Relaxed structures from a DFT study of HNMe2 adsorbed on fluorinated rutile SnO2(110), with 4.7 terminal F and 4.7 bridging F per nm²

They can include metastable forms and reference structures, such as a clean host or a free molecule. Learned potentials proposed many of the starting structures, and made any amorphous part.

A slab (C2F24H7NO84Sn48), relaxed in r2SCAN+rVV10 with the first 78 atoms held:
166
Lattice="11.7086 0 0 4.0184 10.9974 0 0 0 35" pbc="T T F"
F 2.622 1.834 5.001
F 5.241 3.667 5.001
F 7.865 5.499 5.001
F 10.487 7.33 5.001
F 13.108 9.16 5.001
F 4.019 10.996 5
F 7.162 0.92 5.77
F 9.783 2.751 5.77
F 12.404 4.586 5.769
F 3.317 6.419 5.77
F 5.939 8.251 5.77
F 8.559 10.085 5.769
Sn 11.705 0.003 6.897
Sn 2.618 1.837 6.897
Sn 5.239 3.67 6.898
Sn 7.86 5.502 6.898
Sn 10.481 7.336 6.897
Sn 13.102 9.168 6.897
O 9.626 0.186 7.003
O 4.697 1.655 7.011
O 12.247 2.019 7.004
O 7.318 3.487 7.01
O 3.159 3.853 7.006
O 9.939 5.321 7.011
O 5.781 5.686 7.006
O 12.559 7.154 7.012
O 8.402 7.519 7.005
O 3.473 8.987 7.01
O 11.023 9.352 7.005
O 6.094 10.82 7.011
Sn 5.851 0.004 7.1
Sn 8.472 1.837 7.101
Sn 11.093 3.67 7.098
Sn 13.714 5.503 7.1
Sn 4.627 7.336 7.1
Sn 7.248 9.169 7.099
O 7.161 0.921 8.353
O 9.782 2.755 8.352
O 12.402 4.587 8.352
O 3.316 6.42 8.352
O 5.937 8.254 8.352
O 8.558 10.087 8.352
O 11.704 0.006 8.982
O 2.617 1.838 8.983
O 5.239 3.671 8.984
O 7.86 5.503 8.984
O 10.481 7.336 8.983
O 13.102 9.17 8.983
Sn 1.308 0.92 10.277
Sn 3.929 2.753 10.277
Sn 6.55 4.586 10.278
Sn 9.171 6.419 10.278
Sn 11.792 8.252 10.277
Sn 14.413 10.085 10.277
O 9.217 0.771 10.363
Sn 7.162 0.921 10.416
O 5.106 1.071 10.364
O 11.839 2.604 10.364
Sn 9.783 2.753 10.415
O 7.727 2.903 10.363
O 2.751 4.437 10.364
Sn 12.404 4.586 10.414
O 10.348 4.736 10.364
O 5.373 6.27 10.362
Sn 3.317 6.42 10.415
O 12.969 6.569 10.362
O 7.994 8.103 10.363
Sn 5.938 8.252 10.415
O 3.882 8.402 10.363
O 10.614 9.936 10.362
Sn 8.559 10.085 10.415
O 6.503 10.235 10.362
O 11.706 0.004 11.594
O 2.618 1.837 11.595
O 5.239 3.671 11.595
O 7.86 5.504 11.595
O 10.482 7.336 11.595
O 13.102 9.169 11.594
O 7.16 0.919 12.458
O 9.784 2.754 12.457
O 12.406 4.588 12.459
O 3.316 6.42 12.46
O 5.938 8.253 12.46
O 8.557 10.084 12.46
Sn 11.705 0.004 13.63
Sn 2.619 1.838 13.628
Sn 5.239 3.671 13.63
Sn 7.86 5.503 13.63
Sn 10.48 7.335 13.628
Sn 13.104 9.169 13.63
O 9.649 0.155 13.693
O 4.675 1.688 13.697
O 12.272 1.986 13.701
O 7.295 3.521 13.697
O 3.184 3.82 13.699
O 9.916 5.353 13.697
O 5.805 5.652 13.701
O 12.537 7.187 13.704
O 8.425 7.485 13.699
O 3.45 9.019 13.695
O 11.047 9.317 13.701
O 6.071 10.854 13.704
Sn 5.85 0.003 13.77
Sn 8.472 1.837 13.765
Sn 11.096 3.671 13.769
Sn 13.715 5.504 13.775
Sn 4.627 7.336 13.774
Sn 7.247 9.169 13.776
O 7.162 0.922 15.071
O 9.781 2.754 15.071
O 12.403 4.584 15.078
O 3.318 6.42 15.08
O 5.937 8.251 15.08
O 8.562 10.085 15.079
O 11.698 0.003 15.703
O 2.625 1.842 15.701
O 5.242 3.668 15.705
O 7.862 5.5 15.705
O 10.474 7.331 15.701
O 13.107 9.176 15.703
Sn 1.313 0.92 16.932
Sn 11.791 8.247 16.932
Sn 3.931 2.756 16.955
Sn 6.548 4.59 16.95
Sn 9.168 6.418 16.955
Sn 14.412 10.087 16.966
O 9.239 0.741 17.075
Sn 7.16 0.922 17.142
O 5.089 1.105 17.08
O 11.857 2.569 17.067
Sn 9.783 2.756 17.142
O 7.705 2.935 17.073
O 2.777 4.405 17.073
O 10.322 4.764 17.08
O 5.394 6.24 17.075
O 12.943 6.595 17.06
O 8.015 8.068 17.073
O 3.857 8.438 17.069
O 10.642 9.906 17.067
O 6.487 10.268 17.061
Sn 12.406 4.584 17.158
Sn 3.315 6.422 17.16
Sn 5.936 8.255 17.16
Sn 8.561 10.082 17.159
F 0.019 0.011 18.286
F 2.615 1.836 18.286
F 5.245 3.67 18.294
F 7.859 5.498 18.294
F 10.484 7.338 18.287
F 13.089 9.15 18.286
F 7.211 0.918 19.063
F 9.769 2.706 19.063
F 12.393 4.561 19.065
F 3.296 6.441 19.065
F 5.925 8.28 19.066
F 8.587 10.087 19.065
H 9.144 0.881 20.022
N 9.662 0.14 20.481
H 11.327 1.369 20.573
H 11.953 9.997 20.573
C 10.887 0.534 21.112
H 13.433 9.174 21.14
C 12.888 10.122 21.112
H 15.608 10.694 21.14
H 10.707 0.842 22.154
H 12.661 10.397 22.154

A slab (C2F24H7NO84Sn48), relaxed in r2SCAN+rVV10 with the first 78 atoms held:
166
Lattice="11.7086 0 0 4.0184 10.9974 0 0 0 35" pbc="T T F"
F 2.622 1.834 5.001
F 5.241 3.667 5.001
F 7.865 5.499 5.001
F 10.487 7.33 5.001
F 13.108 9.16 5.001
F 4.019 10.996 5
F 7.162 0.92 5.77
F 9.783 2.751 5.77
F 12.404 4.586 5.769
F 3.317 6.419 5.77
F 5.939 8.251 5.77
F 8.559 10.085 5.769
Sn 11.705 0.003 6.897
Sn 2.618 1.837 6.897
Sn 5.239 3.67 6.898
Sn 7.86 5.502 6.898
Sn 10.481 7.336 6.897
Sn 13.102 9.168 6.897
O 9.626 0.186 7.003
O 4.697 1.655 7.011
O 12.247 2.019 7.004
O 7.318 3.487 7.01
O 3.159 3.853 7.006
O 9.939 5.321 7.011
O 5.781 5.686 7.006
O 12.559 7.154 7.012
O 8.402 7.519 7.005
O 3.473 8.987 7.01
O 11.023 9.352 7.005
O 6.094 10.82 7.011
Sn 5.851 0.004 7.1
Sn 8.472 1.837 7.101
Sn 11.093 3.67 7.098
Sn 13.714 5.503 7.1
Sn 4.627 7.336 7.1
Sn 7.248 9.169 7.099
O 7.161 0.921 8.353
O 9.782 2.755 8.352
O 12.402 4.587 8.352
O 3.316 6.42 8.352
O 5.937 8.254 8.352
O 8.558 10.087 8.352
O 11.704 0.006 8.982
O 2.617 1.838 8.983
O 5.239 3.671 8.984
O 7.86 5.503 8.984
O 10.481 7.336 8.983
O 13.102 9.17 8.983
Sn 1.308 0.92 10.277
Sn 3.929 2.753 10.277
Sn 6.55 4.586 10.278
Sn 9.171 6.419 10.278
Sn 11.792 8.252 10.277
Sn 14.413 10.085 10.277
O 9.217 0.771 10.363
Sn 7.162 0.921 10.416
O 5.106 1.071 10.364
O 11.839 2.604 10.364
Sn 9.783 2.753 10.415
O 7.727 2.903 10.363
O 2.751 4.437 10.364
Sn 12.404 4.586 10.414
O 10.348 4.736 10.364
O 5.373 6.27 10.362
Sn 3.317 6.42 10.415
O 12.969 6.569 10.362
O 7.994 8.103 10.363
Sn 5.938 8.252 10.415
O 3.882 8.402 10.363
O 10.614 9.936 10.362
Sn 8.559 10.085 10.415
O 6.503 10.235 10.362
O 11.706 0.004 11.594
O 2.618 1.837 11.595
O 5.239 3.671 11.595
O 7.86 5.504 11.595
O 10.482 7.336 11.595
O 13.102 9.169 11.594
O 7.162 0.921 12.459
O 9.782 2.752 12.458
O 12.403 4.587 12.457
O 3.318 6.421 12.458
O 5.937 8.253 12.459
O 8.557 10.085 12.459
Sn 11.708 0.005 13.624
Sn 2.619 1.838 13.631
Sn 5.239 3.67 13.631
Sn 7.858 5.502 13.627
Sn 10.484 7.337 13.633
Sn 13.1 9.167 13.632
O 9.65 0.152 13.704
O 4.674 1.688 13.698
O 12.272 1.988 13.692
O 7.294 3.519 13.694
O 3.184 3.82 13.696
O 9.915 5.354 13.703
O 5.802 5.652 13.695
O 12.538 7.184 13.688
O 8.426 7.484 13.702
O 3.448 9.021 13.702
O 11.045 9.32 13.688
O 6.074 10.853 13.695
Sn 5.85 0.004 13.771
Sn 8.472 1.836 13.774
Sn 11.093 3.67 13.77
Sn 13.716 5.503 13.768
Sn 4.626 7.337 13.774
Sn 7.25 9.168 13.775
O 7.158 0.92 15.076
O 9.782 2.757 15.074
O 12.408 4.584 15.071
O 3.314 6.418 15.076
O 5.939 8.25 15.075
O 8.562 10.086 15.078
O 0.012 0.013 15.691
O 2.62 1.843 15.705
O 5.237 3.67 15.706
O 7.844 5.497 15.696
O 10.491 7.345 15.705
O 13.089 9.157 15.705
Sn 9.162 6.416 16.92
Sn 14.42 10.092 16.911
O 9.242 0.744 17.048
Sn 1.313 0.923 16.954
Sn 3.93 2.754 16.953
Sn 6.543 4.585 16.958
O 8.007 8.07 17.05
Sn 11.79 8.248 16.99
O 3.864 8.437 17.04
O 5.084 1.099 17.078
O 11.863 2.57 17.061
O 7.7 2.936 17.069
O 2.779 4.412 17.08
Sn 12.404 4.58 17.144
O 10.327 4.767 17.057
O 5.384 6.233 17.09
O 12.937 6.597 17.076
O 10.643 9.901 17.085
O 6.485 10.272 17.073
Sn 7.164 0.922 17.154
Sn 9.782 2.755 17.154
Sn 3.311 6.428 17.157
Sn 5.936 8.254 17.156
Sn 8.561 10.08 17.159
F 11.703 0.003 18.276
F 2.62 1.843 18.294
F 5.236 3.665 18.298
F 7.861 5.504 18.281
F 10.425 7.318 18.282
F 13.155 9.194 18.279
F 7.188 0.905 19.064
F 9.787 2.758 19.061
F 12.417 4.565 19.056
F 3.224 6.514 19.07
F 5.927 8.257 19.061
F 8.589 10.047 19.068
H 13.029 7.745 20.33
N 12.039 7.915 20.465
H 12.329 9.987 20.459
H 11.606 5.883 20.59
H 10.648 9.461 20.613
C 11.678 9.24 20.902
H 10.252 6.984 20.961
C 11.325 6.818 21.065
H 11.737 9.316 21.999
H 11.546 6.752 22.143

A slab (C2F24H7NO84Sn48), relaxed in r2SCAN+rVV10 with the first 78 atoms held:
166
Lattice="11.7086 0 0 4.0184 10.9974 0 0 0 35" pbc="T T F"
F 2.622 1.834 5.001
F 5.241 3.667 5.001
F 7.865 5.499 5.001
F 10.487 7.33 5.001
F 13.108 9.16 5.001
F 4.019 10.996 5
F 7.162 0.92 5.77
F 9.783 2.751 5.77
F 12.404 4.586 5.769
F 3.317 6.419 5.77
F 5.939 8.251 5.77
F 8.559 10.085 5.769
Sn 11.705 0.003 6.897
Sn 2.618 1.837 6.897
Sn 5.239 3.67 6.898
Sn 7.86 5.502 6.898
Sn 10.481 7.336 6.897
Sn 13.102 9.168 6.897
O 9.626 0.186 7.003
O 4.697 1.655 7.011
O 12.247 2.019 7.004
O 7.318 3.487 7.01
O 3.159 3.853 7.006
O 9.939 5.321 7.011
O 5.781 5.686 7.006
O 12.559 7.154 7.012
O 8.402 7.519 7.005
O 3.473 8.987 7.01
O 11.023 9.352 7.005
O 6.094 10.82 7.011
Sn 5.851 0.004 7.1
Sn 8.472 1.837 7.101
Sn 11.093 3.67 7.098
Sn 13.714 5.503 7.1
Sn 4.627 7.336 7.1
Sn 7.248 9.169 7.099
O 7.161 0.921 8.353
O 9.782 2.755 8.352
O 12.402 4.587 8.352
O 3.316 6.42 8.352
O 5.937 8.254 8.352
O 8.558 10.087 8.352
O 11.704 0.006 8.982
O 2.617 1.838 8.983
O 5.239 3.671 8.984
O 7.86 5.503 8.984
O 10.481 7.336 8.983
O 13.102 9.17 8.983
Sn 1.308 0.92 10.277
Sn 3.929 2.753 10.277
Sn 6.55 4.586 10.278
Sn 9.171 6.419 10.278
Sn 11.792 8.252 10.277
Sn 14.413 10.085 10.277
O 9.217 0.771 10.363
Sn 7.162 0.921 10.416
O 5.106 1.071 10.364
O 11.839 2.604 10.364
Sn 9.783 2.753 10.415
O 7.727 2.903 10.363
O 2.751 4.437 10.364
Sn 12.404 4.586 10.414
O 10.348 4.736 10.364
O 5.373 6.27 10.362
Sn 3.317 6.42 10.415
O 12.969 6.569 10.362
O 7.994 8.103 10.363
Sn 5.938 8.252 10.415
O 3.882 8.402 10.363
O 10.614 9.936 10.362
Sn 8.559 10.085 10.415
O 6.503 10.235 10.362
O 11.706 0.004 11.594
O 2.618 1.837 11.595
O 5.239 3.671 11.595
O 7.86 5.504 11.595
O 10.482 7.336 11.595
O 13.102 9.169 11.594
O 7.163 0.922 12.458
O 9.784 2.755 12.46
O 12.403 4.587 12.46
O 3.317 6.42 12.46
O 5.936 8.251 12.46
O 8.557 10.084 12.457
Sn 11.707 0.005 13.627
Sn 2.618 1.838 13.63
Sn 5.239 3.671 13.63
Sn 7.859 5.503 13.628
Sn 10.483 7.337 13.631
Sn 13.101 9.168 13.63
O 9.65 0.153 13.7
O 4.674 1.688 13.697
O 12.271 1.987 13.698
O 7.295 3.52 13.697
O 3.184 3.819 13.701
O 9.915 5.354 13.704
O 5.803 5.652 13.698
O 12.538 7.186 13.695
O 8.426 7.485 13.701
O 3.45 9.021 13.703
O 11.046 9.32 13.694
O 6.072 10.852 13.697
Sn 5.851 0.005 13.765
Sn 8.474 1.838 13.77
Sn 11.094 3.671 13.775
Sn 13.714 5.503 13.773
Sn 4.626 7.336 13.776
Sn 7.247 9.167 13.77
O 7.16 0.921 15.071
O 9.782 2.751 15.078
O 12.405 4.587 15.079
O 3.316 6.418 15.079
O 5.941 8.252 15.079
O 8.559 10.087 15.071
O 0.004 0.01 15.7
O 2.62 1.835 15.705
O 5.24 3.668 15.705
O 7.852 5.498 15.701
O 10.485 7.343 15.704
O 13.094 9.168 15.704
Sn 3.926 2.757 16.95
Sn 9.169 6.415 16.932
Sn 14.418 10.085 16.931
Sn 1.31 0.923 16.955
Sn 6.546 4.585 16.955
Sn 11.791 8.254 16.967
O 9.236 0.736 17.066
Sn 7.162 0.923 17.142
O 5.083 1.102 17.072
O 11.864 2.572 17.073
O 7.7 2.932 17.079
O 2.772 4.407 17.075
O 10.322 4.762 17.06
O 5.394 6.236 17.073
O 12.944 6.605 17.069
O 8.02 8.074 17.067
O 3.866 8.436 17.059
O 10.636 9.905 17.075
Sn 8.556 10.087 17.142
O 6.485 10.27 17.079
Sn 9.785 2.751 17.158
Sn 12.402 4.589 17.16
Sn 3.315 6.423 17.16
Sn 5.94 8.249 17.158
F 11.702 0.003 18.286
F 2.623 1.837 18.294
F 5.237 3.665 18.294
F 7.862 5.506 18.286
F 10.467 7.316 18.287
F 13.126 9.176 18.286
F 7.148 0.873 19.063
F 9.772 2.728 19.065
F 12.382 4.609 19.065
F 3.303 6.448 19.066
F 5.964 8.255 19.065
F 8.607 10.084 19.063
H 10.541 10.041 20.02
N 11.057 9.297 20.477
H 9.326 8.161 20.57
H 12.724 10.523 20.573
H 10.804 7.338 21.144
C 10.261 8.287 21.11
H 12.982 8.85 21.14
C 12.282 9.689 21.11
H 10.031 8.568 22.151
H 12.1 9.998 22.153

A slab (C2F24H7NO84Sn48), relaxed in r2SCAN+rVV10 with the first 78 atoms held:
166
Lattice="11.7086 0 0 4.0184 10.9974 0 0 0 35" pbc="T T F"
F 2.622 1.834 5.001
F 5.241 3.667 5.001
F 7.865 5.499 5.001
F 10.487 7.33 5.001
F 13.108 9.16 5.001
F 4.019 10.996 5
F 7.162 0.92 5.77
F 9.783 2.751 5.77
F 12.404 4.586 5.769
F 3.317 6.419 5.77
F 5.939 8.251 5.77
F 8.559 10.085 5.769
Sn 11.705 0.003 6.897
Sn 2.618 1.837 6.897
Sn 5.239 3.67 6.898
Sn 7.86 5.502 6.898
Sn 10.481 7.336 6.897
Sn 13.102 9.168 6.897
O 9.626 0.186 7.003
O 4.697 1.655 7.011
O 12.247 2.019 7.004
O 7.318 3.487 7.01
O 3.159 3.853 7.006
O 9.939 5.321 7.011
O 5.781 5.686 7.006
O 12.559 7.154 7.012
O 8.402 7.519 7.005
O 3.473 8.987 7.01
O 11.023 9.352 7.005
O 6.094 10.82 7.011
Sn 5.851 0.004 7.1
Sn 8.472 1.837 7.101
Sn 11.093 3.67 7.098
Sn 13.714 5.503 7.1
Sn 4.627 7.336 7.1
Sn 7.248 9.169 7.099
O 7.161 0.921 8.353
O 9.782 2.755 8.352
O 12.402 4.587 8.352
O 3.316 6.42 8.352
O 5.937 8.254 8.352
O 8.558 10.087 8.352
O 11.704 0.006 8.982
O 2.617 1.838 8.983
O 5.239 3.671 8.984
O 7.86 5.503 8.984
O 10.481 7.336 8.983
O 13.102 9.17 8.983
Sn 1.308 0.92 10.277
Sn 3.929 2.753 10.277
Sn 6.55 4.586 10.278
Sn 9.171 6.419 10.278
Sn 11.792 8.252 10.277
Sn 14.413 10.085 10.277
O 9.217 0.771 10.363
Sn 7.162 0.921 10.416
O 5.106 1.071 10.364
O 11.839 2.604 10.364
Sn 9.783 2.753 10.415
O 7.727 2.903 10.363
O 2.751 4.437 10.364
Sn 12.404 4.586 10.414
O 10.348 4.736 10.364
O 5.373 6.27 10.362
Sn 3.317 6.42 10.415
O 12.969 6.569 10.362
O 7.994 8.103 10.363
Sn 5.938 8.252 10.415
O 3.882 8.402 10.363
O 10.614 9.936 10.362
Sn 8.559 10.085 10.415
O 6.503 10.235 10.362
O 11.706 0.004 11.594
O 2.618 1.837 11.595
O 5.239 3.671 11.595
O 7.86 5.504 11.595
O 10.482 7.336 11.595
O 13.102 9.169 11.594
O 7.161 0.918 12.461
O 9.786 2.753 12.46
O 12.407 4.589 12.463
O 3.316 6.422 12.465
O 5.936 8.254 12.465
O 8.556 10.084 12.464
Sn 11.707 0.005 13.624
Sn 2.62 1.839 13.629
Sn 5.239 3.671 13.63
Sn 7.86 5.503 13.63
Sn 10.48 7.335 13.629
Sn 13.101 9.168 13.624
O 9.65 0.153 13.709
O 4.675 1.688 13.707
O 12.273 1.988 13.708
O 7.295 3.52 13.706
O 3.184 3.82 13.709
O 9.916 5.353 13.707
O 5.805 5.652 13.712
O 12.535 7.186 13.71
O 8.425 7.485 13.709
O 3.449 9.021 13.712
O 11.045 9.317 13.708
O 6.072 10.854 13.71
Sn 5.848 0.002 13.77
Sn 8.473 1.837 13.762
Sn 11.097 3.672 13.77
Sn 13.715 5.504 13.778
Sn 4.627 7.336 13.778
Sn 7.247 9.168 13.779
O 7.162 0.922 15.076
O 9.782 2.754 15.076
O 12.402 4.585 15.091
O 3.316 6.419 15.089
O 5.939 8.252 15.089
O 8.561 10.087 15.091
O 11.709 0.011 15.703
O 2.625 1.842 15.711
O 5.242 3.667 15.713
O 7.863 5.499 15.713
O 10.475 7.331 15.711
O 13.095 9.168 15.703
Sn 1.313 0.922 16.944
Sn 11.789 8.248 16.944
Sn 14.415 10.082 16.924
Sn 3.931 2.758 16.96
Sn 6.547 4.59 16.954
Sn 9.167 6.419 16.96
O 9.242 0.736 17.084
Sn 7.16 0.922 17.137
O 5.093 1.106 17.105
O 11.855 2.567 17.091
Sn 9.782 2.755 17.138
O 7.706 2.933 17.092
O 2.775 4.407 17.095
O 10.319 4.761 17.106
O 5.393 6.24 17.094
O 12.941 6.6 17.087
O 8.014 8.07 17.095
O 3.857 8.438 17.071
O 10.645 9.908 17.092
O 6.484 10.272 17.087
Sn 12.405 4.585 17.167
Sn 3.315 6.422 17.166
Sn 5.936 8.255 17.166
Sn 8.559 10.084 17.167
F 11.694 0.007 18.297
F 2.614 1.837 18.303
F 5.246 3.67 18.306
F 7.858 5.497 18.306
F 10.483 7.34 18.303
F 13.104 9.181 18.298
F 7.253 0.917 19.073
F 9.756 2.662 19.073
F 12.386 4.552 19.079
F 3.289 6.462 19.076
F 5.907 8.293 19.077
F 8.598 10.091 19.08
H 9.051 1 19.995
N 9.502 0.349 20.642
H 11.188 1.537 20.632
H 11.818 10.182 20.625
H 13.337 9.312 21.015
H 15.491 10.805 21.01
C 10.8 0.662 21.144
C 12.771 10.241 21.142
H 10.739 0.855 22.224
H 12.605 10.368 22.221

A slab (C2F24H7NO84Sn48), relaxed in r2SCAN+rVV10 with the first 78 atoms held:
166
Lattice="11.7086 0 0 4.0184 10.9974 0 0 0 35" pbc="T T F"
F 2.622 1.834 5.001
F 5.241 3.667 5.001
F 7.865 5.499 5.001
F 10.487 7.33 5.001
F 13.108 9.16 5.001
F 4.019 10.996 5
F 7.162 0.92 5.77
F 9.783 2.751 5.77
F 12.404 4.586 5.769
F 3.317 6.419 5.77
F 5.939 8.251 5.77
F 8.559 10.085 5.769
Sn 11.705 0.003 6.897
Sn 2.618 1.837 6.897
Sn 5.239 3.67 6.898
Sn 7.86 5.502 6.898
Sn 10.481 7.336 6.897
Sn 13.102 9.168 6.897
O 9.626 0.186 7.003
O 4.697 1.655 7.011
O 12.247 2.019 7.004
O 7.318 3.487 7.01
O 3.159 3.853 7.006
O 9.939 5.321 7.011
O 5.781 5.686 7.006
O 12.559 7.154 7.012
O 8.402 7.519 7.005
O 3.473 8.987 7.01
O 11.023 9.352 7.005
O 6.094 10.82 7.011
Sn 5.851 0.004 7.1
Sn 8.472 1.837 7.101
Sn 11.093 3.67 7.098
Sn 13.714 5.503 7.1
Sn 4.627 7.336 7.1
Sn 7.248 9.169 7.099
O 7.161 0.921 8.353
O 9.782 2.755 8.352
O 12.402 4.587 8.352
O 3.316 6.42 8.352
O 5.937 8.254 8.352
O 8.558 10.087 8.352
O 11.704 0.006 8.982
O 2.617 1.838 8.983
O 5.239 3.671 8.984
O 7.86 5.503 8.984
O 10.481 7.336 8.983
O 13.102 9.17 8.983
Sn 1.308 0.92 10.277
Sn 3.929 2.753 10.277
Sn 6.55 4.586 10.278
Sn 9.171 6.419 10.278
Sn 11.792 8.252 10.277
Sn 14.413 10.085 10.277
O 9.217 0.771 10.363
Sn 7.162 0.921 10.416
O 5.106 1.071 10.364
O 11.839 2.604 10.364
Sn 9.783 2.753 10.415
O 7.727 2.903 10.363
O 2.751 4.437 10.364
Sn 12.404 4.586 10.414
O 10.348 4.736 10.364
O 5.373 6.27 10.362
Sn 3.317 6.42 10.415
O 12.969 6.569 10.362
O 7.994 8.103 10.363
Sn 5.938 8.252 10.415
O 3.882 8.402 10.363
O 10.614 9.936 10.362
Sn 8.559 10.085 10.415
O 6.503 10.235 10.362
O 11.706 0.004 11.594
O 2.618 1.837 11.595
O 5.239 3.671 11.595
O 7.86 5.504 11.595
O 10.482 7.336 11.595
O 13.102 9.169 11.594
O 7.163 0.919 12.466
O 9.78 2.752 12.464
O 12.4 4.587 12.46
O 3.318 6.423 12.46
O 5.941 8.254 12.464
O 8.56 10.084 12.465
Sn 11.707 0.006 13.628
Sn 2.619 1.837 13.63
Sn 5.239 3.67 13.63
Sn 7.858 5.502 13.629
Sn 10.48 7.335 13.624
Sn 13.104 9.17 13.624
O 9.652 0.154 13.71
O 4.674 1.688 13.711
O 12.271 1.988 13.707
O 7.294 3.52 13.709
O 3.183 3.82 13.706
O 9.914 5.353 13.708
O 5.803 5.652 13.707
O 12.537 7.187 13.709
O 8.424 7.484 13.71
O 3.451 9.021 13.707
O 11.048 9.317 13.713
O 6.072 10.853 13.709
Sn 5.851 0.004 13.778
Sn 8.472 1.837 13.779
Sn 11.09 3.668 13.769
Sn 13.714 5.503 13.761
Sn 4.63 7.339 13.77
Sn 7.249 9.169 13.779
O 7.162 0.922 15.09
O 9.785 2.756 15.091
O 12.405 4.587 15.075
O 3.316 6.418 15.075
O 5.935 8.251 15.09
O 8.558 10.085 15.089
O 0.004 0.009 15.711
O 2.616 1.841 15.712
O 5.236 3.674 15.713
O 7.854 5.498 15.711
O 10.478 7.329 15.703
O 13.111 9.17 15.703
Sn 9.165 6.418 16.944
Sn 11.79 8.256 16.924
Sn 14.417 10.09 16.944
Sn 1.312 0.922 16.96
Sn 3.931 2.75 16.953
Sn 6.547 4.583 16.96
O 9.246 0.741 17.086
O 5.085 1.1 17.094
O 11.868 2.58 17.106
O 7.703 2.934 17.095
O 2.772 4.407 17.091
Sn 12.405 4.585 17.137
O 10.332 4.774 17.092
O 5.386 6.234 17.105
Sn 3.318 6.418 17.137
O 12.945 6.604 17.084
O 8.013 8.066 17.087
O 3.852 8.43 17.091
O 10.64 9.9 17.071
O 6.483 10.268 17.095
Sn 7.163 0.918 17.166
Sn 9.781 2.755 17.167
Sn 5.937 8.254 17.167
Sn 8.561 10.083 17.166
F 11.704 0 18.302
F 2.62 1.843 18.305
F 5.232 3.671 18.305
F 7.864 5.503 18.303
F 10.493 7.333 18.298
F 13.101 9.157 18.298
F 7.189 0.878 19.077
F 9.801 2.789 19.079
F 12.431 4.677 19.073
F 3.224 6.424 19.072
F 5.898 8.247 19.079
F 8.589 10.046 19.077
H 13.127 6.333 19.994
H 10.991 5.795 20.629
N 12.676 6.984 20.641
H 14.378 8.148 20.627
H 10.705 7.525 21.009
H 12.858 9.019 21.014
C 11.378 6.671 21.142
C 13.425 8.09 21.142
H 11.438 6.477 22.221
H 13.59 7.963 22.221
